Relaxed structures: Pca21 Bi2MoO6(100) on P63/mmc MoSe2(0001)

1 cell of Bi2MoO6(100) on 10 of MoSe2(0001), with [001] along [1-100]; the film is strained by +4.8% and +2.3% in the plane and −0.9% along its normal. The learned potential PET-MAD placed the film on the substrate, for up to three pairs of terminations. DFT then relaxed up to 6 Å on each side of the interface, with the rest of the substrate held and the rest of the film rigid, and the same atoms of each slab alone.

The interface (28 Bi, 54 Mo, 84 O and 80 Se atoms), relaxed in r2SCAN+rVV10:
246
Lattice="0 5.733 0 -16.5498 0 0 0 0 57.6" pbc="T T F"
Se -14.89 0.955 6.588
Se -11.58 0.955 6.588
Se -8.27 0.955 6.588
Se -4.96 0.955 6.588
Se -1.65 0.955 6.588
Se -16.545 3.822 6.588
Se -13.235 3.822 6.588
Se -9.925 3.822 6.588
Se -6.615 3.822 6.588
Se -3.305 3.822 6.588
Mo -16.547 1.91 8.243
Mo -13.237 1.91 8.243
Mo -9.927 1.91 8.243
Mo -6.617 1.91 8.243
Mo -3.307 1.91 8.243
Mo -14.892 4.777 8.243
Mo -11.582 4.777 8.243
Mo -8.272 4.777 8.243
Mo -4.962 4.777 8.243
Mo -1.652 4.777 8.243
Se -14.892 0.954 9.892
Se -11.582 0.954 9.892
Se -8.273 0.954 9.892
Se -4.963 0.954 9.892
Se -1.653 0.954 9.892
Se -16.547 3.821 9.892
Se -13.237 3.821 9.892
Se -9.928 3.821 9.892
Se -6.617 3.821 9.892
Se -3.308 3.821 9.892
Se -13.24 1.911 13.177
Se -9.93 1.911 13.177
Se -6.62 1.911 13.177
Se -3.31 1.911 13.177
Se 0 1.911 13.177
Se -14.895 4.777 13.177
Se -11.585 4.777 13.177
Se -8.275 4.777 13.177
Se -4.965 4.777 13.177
Se -1.655 4.777 13.177
Mo -14.895 0.956 14.836
Mo -11.585 0.956 14.836
Mo -8.275 0.956 14.836
Mo -4.965 0.956 14.836
Mo -1.655 0.956 14.836
Mo -13.24 3.822 14.836
Mo -9.93 3.822 14.836
Mo -6.62 3.822 14.836
Mo -3.31 3.822 14.836
Mo 0 3.822 14.836
Se -13.24 1.911 16.495
Se -9.93 1.911 16.495
Se -6.62 1.911 16.495
Se -3.31 1.911 16.495
Se 0 1.911 16.495
Se -14.895 4.777 16.495
Se -11.585 4.777 16.495
Se -8.275 4.777 16.495
Se -4.965 4.777 16.495
Se -1.655 4.777 16.495
Se -14.895 0.956 19.74
Se -11.585 0.956 19.74
Se -8.275 0.956 19.74
Se -4.965 0.956 19.74
Se -1.655 0.956 19.74
Se -13.24 3.822 19.74
Se -9.93 3.822 19.74
Se -6.62 3.822 19.74
Se -3.31 3.822 19.74
Se 0 3.822 19.74
Mo -13.24 1.911 21.399
Mo -9.93 1.911 21.399
Mo -6.62 1.911 21.399
Mo -3.31 1.911 21.399
Mo 0 1.911 21.399
Mo -14.895 4.777 21.399
Mo -11.585 4.777 21.399
Mo -8.275 4.777 21.399
Mo -4.965 4.777 21.399
Mo -1.655 4.777 21.399
Se -14.895 0.956 23.058
Se -11.585 0.956 23.058
Se -8.275 0.956 23.058
Se -4.965 0.956 23.058
Se -1.655 0.956 23.058
Se -13.24 3.822 23.058
Se -9.93 3.822 23.058
Se -6.62 3.822 23.058
Se -3.31 3.822 23.058
Se 0 3.822 23.058
Se -16.533 1.914 26.296
Se -13.235 1.923 26.31
Se -9.919 1.925 26.308
Se -6.607 1.921 26.29
Se -3.299 1.917 26.281
Se -14.873 4.789 26.305
Se -11.578 4.786 26.305
Se -8.271 4.786 26.296
Se -4.964 4.788 26.283
Se -1.634 4.786 26.291
Mo -4.95 0.964 27.944
Mo -1.649 0.971 27.95
Mo -16.526 3.822 27.949
Mo -3.307 3.83 27.93
Mo -14.888 0.964 27.97
Mo -11.581 0.963 27.957
Mo -8.251 0.961 27.951
Mo -13.228 3.833 27.97
Mo -9.921 3.843 27.967
Mo -6.612 3.831 27.951
Se -13.226 1.917 29.625
Se -9.91 1.914 29.594
Se -6.591 1.917 29.606
Se -3.305 1.941 29.598
Se -0.008 1.919 29.608
Se -14.885 4.784 29.627
Se -11.578 4.799 29.625
Se -8.262 4.794 29.61
Se -4.951 4.782 29.601
Se -1.642 4.772 29.575
O -2.943 0.301 32.084
O -15.116 2.456 32.23
O -8.038 3.005 32.222
O -6.745 5.531 32.342
O -0.131 0.111 32.488
O -10.69 3.557 32.454
Bi -9.771 1.79 32.913
Bi -1.821 4.54 32.875
Mo -15.501 1.201 33.336
Mo -7.109 4.124 33.275
Bi -4.4 0.979 33.526
Bi -12.542 3.822 33.503
O -5.527 3.42 33.723
O -13.92 0.491 33.763
O -11.468 2.191 34.511
O -8.074 1.862 34.597
O -3.162 5.139 34.565
O -16.292 2.057 34.684
O -3.135 2.261 34.741
O -8.037 4.72 34.683
O -11.502 5.091 34.828
O -16.172 4.939 35.021
O -5.809 0.276 35.424
O -13.984 3.248 35.487
Bi -12.641 0.994 35.899
Bi -4.295 3.803 35.929
Mo -7.462 0.877 35.955
Mo -15.654 3.692 36.121
Bi -1.786 1.116 36.224
Bi -10.133 3.978 36.236
O -9.112 0.341 36.592
O -0.848 3.139 36.658
O -7.004 2.136 37.089
O -15.231 1.729 37.252
O -11.403 2.257 37.281
O -3.122 5.065 37.297
O -3.209 2.231 37.477
O -11.447 5.167 37.515
O -15.272 4.588 37.616
O -7.024 5.043 37.719
O -0.802 0.325 38.391
O -9.065 3.288 38.38
Bi -10.176 1.069 38.623
Bi -1.903 3.878 38.638
Mo -15.594 0.857 38.733
Mo -7.306 3.707 38.827
Bi -4.45 1.033 38.908
Bi -12.719 3.953 38.925
O -5.549 3.155 39.129
O -13.857 0.392 39.204
O -7.624 1.679 39.913
O -15.952 2.161 39.862
O -11.475 2.262 40.021
O -3.196 5.061 40.031
O -3.193 2.197 40.23
O -11.469 5.132 40.243
O -7.62 4.543 40.354
O -15.949 5.029 40.405
O -5.549 0.292 41.136
O -13.851 3.261 41.062
Bi -12.725 1.089 41.343
Mo -7.307 0.841 41.438
Bi -4.452 3.9 41.355
Mo -15.592 3.723 41.532
Bi -1.901 1.015 41.627
Bi -10.165 3.942 41.647
O -9.065 0.414 41.884
O -0.8 3.189 41.871
O -7.025 2.176 42.546
O -15.274 1.725 42.651
O -11.435 2.278 42.74
O -3.167 5.071 42.75
O -3.167 2.204 42.938
O -11.433 5.144 42.949
O -15.272 4.588 43.038
O -7.024 5.043 43.142
O -0.802 0.325 43.814
O -9.065 3.288 43.803
Bi -10.176 1.069 44.046
Bi -1.903 3.878 44.061
Mo -15.594 0.857 44.155
Mo -7.306 3.707 44.25
Bi -4.45 1.033 44.331
Bi -12.719 3.953 44.348
O -13.857 0.392 44.627
O -5.549 3.155 44.552
O -7.624 1.679 45.336
O -15.952 2.161 45.285
O -11.475 2.262 45.444
O -3.196 5.061 45.453
O -3.211 2.18 45.693
O -11.48 5.111 45.705
O -7.629 4.537 45.765
O -15.966 4.971 45.776
O -5.502 0.325 46.377
O -13.817 3.262 46.391
Mo -7.28 0.793 46.836
Bi -12.779 1.175 46.763
Bi -4.532 4.008 46.785
Mo -15.569 3.7 46.933
Bi -2.019 0.977 47.059
Bi -10.251 3.923 47.093
O -9.019 0.307 47.385
O -0.757 3.125 47.384
O -15.089 1.75 48.002
O -6.986 2.072 47.951
O -3.165 5.069 48.229
O -11.422 2.273 48.258
O -6.658 4.956 48.304
O -15.19 4.615 48.355
O -3.175 2.223 48.466
O -11.434 5.176 48.471
O -0.736 0.47 49.442
Bi -10.1 1.033 49.412
O -8.976 3.502 49.387
Bi -1.821 3.832 49.404
Mo -15.628 1.143 49.589
Mo -7.306 4.077 49.708
Bi -4.314 1.666 50.236
Bi -12.629 4.63 50.223
O -14.268 0.268 50.432
O -6.056 2.916 50.352
O -15.861 2.563 50.515
O -7.498 5.296 50.887
O -11.463 0.385 50.958
O -3.217 3.205 50.956

The strained slab of Pca21 Bi2MoO6(100) alone (28 Bi, 14 Mo and 84 O atoms), relaxed in r2SCAN+rVV10:
126
Lattice="0 5.733 0 -16.5498 0 0 0 0 32" pbc="T T F"
O -3.034 0.322 6.545
O -15.204 2.369 6.657
O -8.067 3.055 6.726
O -10.758 3.545 6.911
O -6.694 5.553 6.854
O -0.218 0.057 7.101
Bi -1.944 4.55 7.334
Bi -9.781 1.836 7.446
Mo -15.53 1.179 7.836
Mo -7.119 4.159 7.775
Bi -4.44 1.019 8.036
Bi -12.559 3.825 8.048
O -13.914 0.525 8.242
O -5.56 3.422 8.263
O -8.111 1.904 9.123
O -11.429 2.209 9.056
O -3.163 5.158 9.056
O -16.243 2.099 9.188
O -8.066 4.771 9.165
O -3.134 2.273 9.271
O -11.489 5.099 9.339
O -16.068 4.979 9.57
O -5.825 0.297 9.924
O -13.926 3.244 10.044
Bi -12.635 1.009 10.422
Bi -4.281 3.817 10.449
Mo -7.472 0.906 10.463
Mo -15.617 3.701 10.646
Bi -1.769 1.142 10.738
Bi -10.13 3.983 10.758
O -9.104 0.355 11.117
O -0.826 3.16 11.165
O -6.995 2.153 11.6
O -15.217 1.729 11.773
O -11.394 2.264 11.807
O -3.101 5.076 11.81
O -3.193 2.242 12
O -11.438 5.176 12.037
O -15.258 4.596 12.142
O -7.01 5.052 12.245
O -0.787 0.333 12.917
O -9.05 3.297 12.906
Bi -10.162 1.078 13.149
Bi -1.889 3.887 13.164
Mo -15.579 0.866 13.258
Bi -4.435 1.042 13.434
Mo -7.292 3.716 13.353
Bi -12.705 3.961 13.451
O -13.842 0.401 13.73
O -5.534 3.163 13.655
O -7.61 1.687 14.439
O -15.938 2.169 14.388
O -11.461 2.27 14.547
O -3.182 5.07 14.557
O -3.179 2.205 14.757
O -11.455 5.141 14.769
O -7.605 4.551 14.88
O -15.934 5.037 14.931
O -13.837 3.27 15.588
O -5.535 0.3 15.662
Bi -12.711 1.098 15.869
Bi -4.437 3.908 15.881
Mo -7.292 0.849 15.964
Mo -15.578 3.732 16.058
Bi -1.886 1.024 16.152
Bi -10.151 3.951 16.173
O -9.05 0.423 16.41
O -0.786 3.197 16.397
O -7.01 2.185 17.073
O -15.259 1.734 17.177
O -11.42 2.287 17.266
O -3.152 5.08 17.276
O -3.152 2.212 17.464
O -11.419 5.152 17.475
O -15.258 4.596 17.564
O -7.01 5.052 17.668
O -0.787 0.333 18.34
O -9.05 3.297 18.329
Bi -10.162 1.078 18.572
Bi -1.889 3.887 18.587
Mo -15.579 0.866 18.681
Mo -7.292 3.716 18.776
Bi -4.435 1.042 18.857
Bi -12.705 3.961 18.874
O -5.534 3.163 19.078
O -13.842 0.401 19.153
O -15.938 2.169 19.811
O -7.61 1.687 19.862
O -11.461 2.27 19.97
O -3.182 5.07 19.98
O -3.197 2.188 20.219
O -11.465 5.12 20.231
O -7.614 4.546 20.291
O -15.952 4.98 20.302
O -5.487 0.334 20.904
O -13.802 3.27 20.918
Bi -12.764 1.183 21.289
Bi -4.518 4.017 21.311
Mo -7.266 0.802 21.362
Mo -15.555 3.708 21.459
Bi -2.004 0.985 21.585
Bi -10.236 3.932 21.619
O -9.005 0.315 21.911
O -0.743 3.133 21.91
O -15.075 1.758 22.528
O -6.972 2.081 22.477
O -11.407 2.281 22.785
O -6.644 4.964 22.83
O -3.151 5.078 22.755
O -15.176 4.623 22.881
O -3.16 2.232 22.992
O -11.419 5.184 22.997
Bi -10.085 1.042 23.938
O -8.961 3.511 23.913
Bi -1.806 3.841 23.93
O -0.721 0.479 23.968
Mo -15.613 1.151 24.114
Mo -7.291 4.086 24.234
Bi -12.614 4.639 24.749
Bi -4.3 1.674 24.762
O -6.042 2.924 24.878
O -14.254 0.277 24.958
O -15.847 2.572 25.041
O -7.483 5.305 25.413
O -11.449 0.393 25.484
O -3.203 3.214 25.482

The interface (28 Bi, 54 Mo, 84 O and 80 Se atoms), relaxed in r2SCAN+rVV10:
246
Lattice="0 5.733 0 -16.5498 0 0 0 0 57.6" pbc="T T F"
Se -14.89 0.955 6.592
Se -11.58 0.955 6.592
Se -8.27 0.955 6.592
Se -4.96 0.955 6.592
Se -1.65 0.955 6.592
Se -16.545 3.822 6.592
Se -13.235 3.822 6.592
Se -9.925 3.822 6.592
Se -6.615 3.822 6.592
Se -3.305 3.822 6.592
Mo -16.547 1.91 8.246
Mo -13.237 1.91 8.246
Mo -9.927 1.91 8.246
Mo -6.617 1.91 8.246
Mo -3.307 1.91 8.246
Mo -14.892 4.777 8.246
Mo -11.582 4.777 8.246
Mo -8.272 4.777 8.246
Mo -4.962 4.777 8.246
Mo -1.652 4.777 8.246
Se -14.892 0.954 9.895
Se -11.582 0.954 9.895
Se -8.273 0.954 9.895
Se -4.963 0.954 9.895
Se -1.653 0.954 9.895
Se -16.547 3.821 9.895
Se -13.237 3.821 9.895
Se -9.928 3.821 9.895
Se -6.617 3.821 9.895
Se -3.308 3.821 9.895
Se -13.24 1.911 13.18
Se -9.93 1.911 13.18
Se -6.62 1.911 13.18
Se -3.31 1.911 13.18
Se 0 1.911 13.18
Se -14.895 4.777 13.18
Se -11.585 4.777 13.18
Se -8.275 4.777 13.18
Se -4.965 4.777 13.18
Se -1.655 4.777 13.18
Mo -14.895 0.956 14.84
Mo -11.585 0.956 14.84
Mo -8.275 0.956 14.84
Mo -4.965 0.956 14.84
Mo -1.655 0.956 14.84
Mo -13.24 3.822 14.84
Mo -9.93 3.822 14.84
Mo -6.62 3.822 14.84
Mo -3.31 3.822 14.84
Mo 0 3.822 14.84
Se -13.24 1.911 16.499
Se -9.93 1.911 16.499
Se -6.62 1.911 16.499
Se -3.31 1.911 16.499
Se 0 1.911 16.499
Se -14.895 4.777 16.499
Se -11.585 4.777 16.499
Se -8.275 4.777 16.499
Se -4.965 4.777 16.499
Se -1.655 4.777 16.499
Se -14.895 0.956 19.743
Se -11.585 0.956 19.743
Se -8.275 0.956 19.743
Se -4.965 0.956 19.743
Se -1.655 0.956 19.743
Se -13.24 3.822 19.743
Se -9.93 3.822 19.743
Se -6.62 3.822 19.743
Se -3.31 3.822 19.743
Se 0 3.822 19.743
Mo -13.24 1.911 21.402
Mo -9.93 1.911 21.402
Mo -6.62 1.911 21.402
Mo -3.31 1.911 21.402
Mo 0 1.911 21.402
Mo -14.895 4.777 21.402
Mo -11.585 4.777 21.402
Mo -8.275 4.777 21.402
Mo -4.965 4.777 21.402
Mo -1.655 4.777 21.402
Se -14.895 0.956 23.062
Se -11.585 0.956 23.062
Se -8.275 0.956 23.062
Se -4.965 0.956 23.062
Se -1.655 0.956 23.062
Se -13.24 3.822 23.062
Se -9.93 3.822 23.062
Se -6.62 3.822 23.062
Se -3.31 3.822 23.062
Se 0 3.822 23.062
Se -16.532 1.937 26.297
Se -13.22 1.926 26.299
Se -9.903 1.934 26.309
Se -6.609 1.947 26.326
Se -3.308 1.947 26.302
Se -14.875 4.806 26.295
Se -11.565 4.798 26.301
Se -8.255 4.811 26.317
Se -4.967 4.819 26.312
Se -1.639 4.814 26.304
Mo -16.52 3.844 27.95
Mo -13.228 3.838 27.948
Mo -14.879 0.98 27.961
Mo -11.562 0.979 27.96
Mo -8.26 0.985 27.981
Mo -4.951 0.993 27.977
Mo -1.645 1.005 27.958
Mo -9.911 3.845 27.961
Mo -6.608 3.859 27.982
Mo -3.309 3.861 27.95
Se -16.539 1.942 29.613
Se -13.209 1.929 29.608
Se -9.918 1.946 29.624
Se -6.605 1.947 29.643
Se -3.297 1.972 29.614
Se -14.869 4.801 29.617
Se -11.583 4.789 29.599
Se -8.275 4.805 29.633
Se -4.947 4.814 29.633
Se -1.628 4.808 29.573
O -2.752 0.495 32.13
O -10.726 0.408 32.209
O -14.809 2.377 32.183
O -6.81 5.547 32.417
O -16.465 0.212 32.7
O -8.295 3.213 32.778
Bi -1.663 4.65 32.794
Bi -11.875 4.675 33.138
O -5.143 3.515 33.312
Mo -15.096 1.189 33.366
Mo -6.844 4.115 33.374
O -13.43 0.445 33.619
Bi -9.358 1.234 33.581
Bi -4.098 1.171 33.666
O -10.798 2.547 34.514
O -2.691 5.278 34.604
O -6.888 1.893 34.667
O -15.618 2.162 34.749
O -2.687 2.403 34.734
O -10.801 5.438 34.813
O -7.188 4.783 35.012
O -15.513 5.121 35.07
O -13.361 3.447 35.584
O -4.971 0.416 35.824
Bi -12.158 1.527 35.873
Bi -3.822 4.043 36.001
Mo -6.723 0.999 36.148
Bi -1.32 1.317 36.202
Mo -15.079 3.862 36.173
Bi -9.596 4.219 36.289
O -8.546 0.658 36.514
O -0.288 3.311 36.647
O -14.654 1.912 37.309
O -6.428 2.307 37.289
O -10.897 2.502 37.343
O -2.603 5.208 37.344
O -2.66 2.402 37.526
O -10.888 5.356 37.584
O -14.732 4.76 37.663
O -6.484 5.216 37.767
O -0.262 0.497 38.439
O -8.524 3.461 38.428
Bi -9.636 1.242 38.671
Bi -1.363 4.051 38.686
Mo -15.053 1.03 38.78
Mo -6.766 3.88 38.874
Bi -3.909 1.206 38.956
Bi -12.179 4.125 38.973
O -5.008 3.328 39.177
O -13.316 0.565 39.252
O -15.412 2.333 39.91
O -7.084 1.851 39.961
O -10.935 2.434 40.069
O -2.656 5.234 40.078
O -2.653 2.369 40.278
O -10.929 5.305 40.291
O -7.079 4.716 40.402
O -15.408 5.201 40.453
O -13.311 3.434 41.11
O -5.009 0.464 41.184
Bi -12.185 1.262 41.391
Bi -3.911 4.072 41.403
Mo -6.766 1.013 41.486
Mo -15.052 3.896 41.58
Bi -1.36 1.188 41.674
Bi -9.625 4.115 41.695
O -8.524 0.587 41.932
O -0.26 3.362 41.918
O -6.484 2.349 42.594
O -14.733 1.898 42.698
O -10.894 2.451 42.787
O -2.626 5.244 42.797
O -2.627 2.376 42.986
O -10.893 5.317 42.997
O -14.732 4.76 43.086
O -6.484 5.216 43.189
O -0.262 0.497 43.862
O -8.524 3.461 43.851
Bi -9.636 1.242 44.094
Bi -1.363 4.051 44.109
Mo -15.053 1.03 44.203
Mo -6.766 3.88 44.297
Bi -3.909 1.206 44.379
Bi -12.179 4.125 44.396
O -5.008 3.328 44.6
O -13.316 0.565 44.675
O -15.412 2.333 45.333
O -7.084 1.851 45.383
O -10.935 2.434 45.492
O -2.656 5.234 45.501
O -10.919 5.343 45.737
O -2.675 2.342 45.753
O -7.118 4.719 45.811
O -15.436 5.131 45.756
O -4.978 0.446 46.43
O -13.276 3.494 46.487
Bi -12.26 1.346 46.764
Mo -6.729 0.99 46.891
Mo -15.085 3.862 46.929
Bi -3.941 4.168 46.867
Bi -1.452 1.166 47.119
Bi -9.626 4.388 47.201
O -0.273 3.288 47.327
O -8.463 0.57 47.487
O -6.321 2.282 47.953
O -14.556 1.956 48.054
O -11.05 2.558 48.277
O -2.558 5.243 48.29
O -14.839 4.807 48.366
O -6.179 5.107 48.417
O -2.59 2.406 48.526
O -10.963 5.373 48.636
O -8.382 3.34 49.365
Bi -1.131 4.08 49.438
O -0.183 0.631 49.608
Bi -12.36 4.021 49.563
Mo -15.013 1.263 49.666
Mo -6.736 4.077 49.737
Bi -9.863 1.738 49.847
O -13.639 0.374 50.348
Bi -3.551 1.886 50.359
O -5.373 3.052 50.36
O -15.147 2.689 50.623
O -11.006 3.131 50.904
O -2.526 3.508 50.998
O -7.084 5.161 50.994

The strained slab of Pca21 Bi2MoO6(100) alone (28 Bi, 14 Mo and 84 O atoms), relaxed in r2SCAN+rVV10:
126
Lattice="0 5.733 0 -16.5498 0 0 0 0 32" pbc="T T F"
O -2.802 0.711 6.597
O -14.817 2.268 6.566
O -10.77 0.433 6.712
O -6.824 5.582 6.943
Bi -1.801 4.797 7.21
O -16.519 0.193 7.261
O -8.323 3.272 7.334
Bi -11.896 4.713 7.669
Mo -15.122 1.199 7.844
O -5.14 3.539 7.797
Mo -6.854 4.152 7.89
Bi -9.4 1.254 8.08
O -13.458 0.465 8.156
Bi -4.166 1.29 8.162
O -10.827 2.574 9.013
O -2.7 5.325 9.064
O -6.89 1.925 9.168
O -15.611 2.266 9.167
O -2.72 2.458 9.248
O -10.816 5.47 9.329
O -7.159 4.814 9.537
O -15.509 5.207 9.609
O -13.362 3.499 10.084
O -4.966 0.482 10.343
Bi -12.186 1.576 10.384
Bi -3.823 4.103 10.492
Mo -6.725 1.041 10.656
Bi -1.335 1.368 10.689
Mo -15.084 3.918 10.672
Bi -9.595 4.255 10.801
O -8.551 0.691 11.013
O -0.285 3.349 11.137
O -14.66 1.949 11.803
O -6.443 2.355 11.793
O -10.902 2.544 11.844
O -2.591 5.258 11.827
O -2.662 2.45 12.028
O -10.882 5.393 12.093
O -14.734 4.806 12.165
O -6.486 5.262 12.268
O -0.264 0.543 12.94
O -8.527 3.506 12.929
Bi -9.638 1.288 13.172
Bi -1.366 4.097 13.187
Mo -15.056 1.076 13.281
Mo -6.768 3.925 13.376
Bi -3.912 1.251 13.457
Bi -12.182 4.171 13.474
O -5.011 3.373 13.678
O -13.319 0.61 13.753
O -15.414 2.379 14.411
O -7.087 1.897 14.462
O -10.937 2.48 14.57
O -2.658 5.279 14.58
O -2.655 2.415 14.779
O -10.931 5.35 14.792
O -7.082 4.761 14.903
O -15.411 5.247 14.954
O -13.313 3.48 15.611
O -5.011 0.51 15.685
Bi -12.187 1.308 15.892
Bi -3.914 4.118 15.904
Mo -6.769 1.059 15.987
Mo -15.054 3.941 16.081
Bi -1.363 1.233 16.175
Bi -9.627 4.161 16.196
O -8.527 0.633 16.433
O -0.262 3.407 16.419
O -6.487 2.394 17.095
O -14.736 1.943 17.2
O -10.897 2.497 17.289
O -2.629 5.289 17.299
O -2.629 2.422 17.487
O -10.895 5.362 17.498
O -14.734 4.806 17.587
O -6.486 5.262 17.691
O -0.264 0.543 18.363
O -8.527 3.506 18.352
Bi -9.638 1.288 18.595
Bi -1.366 4.097 18.61
Mo -15.056 1.076 18.704
Mo -6.768 3.925 18.799
Bi -3.912 1.251 18.88
Bi -12.182 4.171 18.897
O -5.011 3.373 19.101
O -13.319 0.61 19.176
O -15.414 2.379 19.834
O -7.087 1.897 19.885
O -10.937 2.48 19.993
O -2.658 5.279 20.002
O -10.921 5.389 20.238
O -2.677 2.388 20.254
O -7.12 4.765 20.312
O -15.438 5.177 20.257
O -4.98 0.492 20.931
O -13.279 3.539 20.988
Bi -12.263 1.391 21.265
Mo -6.731 1.035 21.392
Mo -15.088 3.908 21.43
Bi -3.943 4.213 21.369
Bi -1.455 1.211 21.62
Bi -9.629 4.434 21.702
O -0.276 3.334 21.828
O -8.465 0.615 21.988
O -6.324 2.327 22.454
O -14.559 2.002 22.555
O -11.053 2.604 22.778
O -2.56 5.289 22.791
O -14.841 4.853 22.867
O -6.182 5.153 22.919
O -2.592 2.451 23.028
O -10.965 5.419 23.137
O -8.384 3.386 23.866
Bi -1.133 4.126 23.939
O -0.185 0.677 24.109
Bi -12.362 4.066 24.064
Mo -15.015 1.308 24.167
Mo -6.739 4.122 24.238
Bi -9.866 1.783 24.348
O -13.642 0.419 24.849
Bi -3.553 1.932 24.86
O -5.375 3.097 24.861
O -15.15 2.734 25.125
O -11.009 3.176 25.405
O -2.529 3.554 25.499
O -7.086 5.206 25.495
